Relaxed structures: HfZrIr6

In HfZrIr6, one Zr atom in 4 was replaced by Ti, V or W. All runs used one cell of 32 atoms, in which the atoms and the lattice relaxed.

HfZrIr6 (P4/mmm), relaxed in PBEsol:
{"group": "P4/mmm", "cell": {"a": 5.553, "c": 3.932}, "sites": [["Hf", "1a", 0, 0, 0], ["Ir", "2f", 0, 0.5, 0], ["Ir", "4k", 0.2492, 0.2492, 0.5], ["Zr", "1c", 0.5, 0.5, 0]]}

Ti substituting for Zr in HfZrIr6 (P4/mmm), 1 in 4, relaxed in r2SCAN:
{"group": "I4/mmm", "cell": {"a": 11.129, "c": 7.879}, "sites": [["Hf", "8h", 0.2489, 0.2489, 0], ["Ir", "8i", 0, 0.2495, 0], ["Ir", "8j", 0, 0.2462, 0.5], ["Ir", "16k", 0.1257, 0.3743, 0.25], ["Ir", "16m", 0.1235, 0.1235, 0.2545], ["Ti", "2b", 0, 0, 0.5], ["Zr", "2a", 0, 0, 0], ["Zr", "4c", 0, 0.5, 0]]}

Ti substituting for Zr in HfZrIr6 (P4/mmm), 1 in 4, relaxed in PBEsol:
{"group": "I4/mmm", "cell": {"a": 11.073, "c": 7.84}, "sites": [["Hf", "8h", 0.2489, 0.2489, 0], ["Ir", "8i", 0, 0.2495, 0], ["Ir", "8j", 0, 0.2464, 0.5], ["Ir", "16k", 0.1256, 0.3744, 0.25], ["Ir", "16m", 0.1235, 0.1235, 0.2544], ["Ti", "2b", 0, 0, 0.5], ["Zr", "2a", 0, 0, 0], ["Zr", "4c", 0, 0.5, 0]]}

V substituting for Zr in HfZrIr6 (P4/mmm), 1 in 4, relaxed in r2SCAN:
{"group": "I4/mmm", "cell": {"a": 11.114, "c": 7.872}, "sites": [["Hf", "8h", 0.2485, 0.2485, 0], ["Ir", "8i", 0, 0.2492, 0], ["Ir", "8j", 0, 0.2442, 0.5], ["Ir", "16k", 0.1259, 0.3741, 0.25], ["Ir", "16m", 0.1224, 0.1224, 0.257], ["V", "2b", 0, 0, 0.5], ["Zr", "2a", 0, 0, 0], ["Zr", "4c", 0, 0.5, 0]]}

V substituting for Zr in HfZrIr6 (P4/mmm), 1 in 4, relaxed in PBEsol:
{"group": "I4/mmm", "cell": {"a": 11.061, "c": 7.831}, "sites": [["Hf", "8h", 0.2486, 0.2486, 0.5], ["Ir", "8i", 0, 0.2444, 0], ["Ir", "8j", 0, 0.2492, 0.5], ["Ir", "16k", 0.1257, 0.3743, 0.25], ["Ir", "16m", 0.1224, 0.1224, 0.2433], ["V", "2a", 0, 0, 0], ["Zr", "2b", 0, 0, 0.5], ["Zr", "4c", 0, 0.5, 0]]}

W substituting for Zr in HfZrIr6 (P4/mmm), 1 in 4, relaxed in r2SCAN:
{"group": "I4/mmm", "cell": {"a": 11.13, "c": 7.886}, "sites": [["Hf", "8h", 0.2489, 0.2489, 0], ["Ir", "8i", 0, 0.2492, 0], ["Ir", "8j", 0, 0.2452, 0.5], ["Ir", "16k", 0.1259, 0.3741, 0.25], ["Ir", "16m", 0.1229, 0.1229, 0.2556], ["W", "2b", 0, 0, 0.5], ["Zr", "2a", 0, 0, 0], ["Zr", "4c", 0, 0.5, 0]]}

W substituting for Zr in HfZrIr6 (P4/mmm), 1 in 4, relaxed in PBEsol:
{"group": "I4/mmm", "cell": {"a": 11.078, "c": 7.845}, "sites": [["Hf", "8h", 0.249, 0.249, 0.5], ["Ir", "8i", 0, 0.2455, 0], ["Ir", "8j", 0, 0.2493, 0.5], ["Ir", "16k", 0.1257, 0.3743, 0.25], ["Ir", "16m", 0.123, 0.123, 0.2448], ["W", "2a", 0, 0, 0], ["Zr", "2b", 0, 0, 0.5], ["Zr", "4c", 0, 0.5, 0]]}
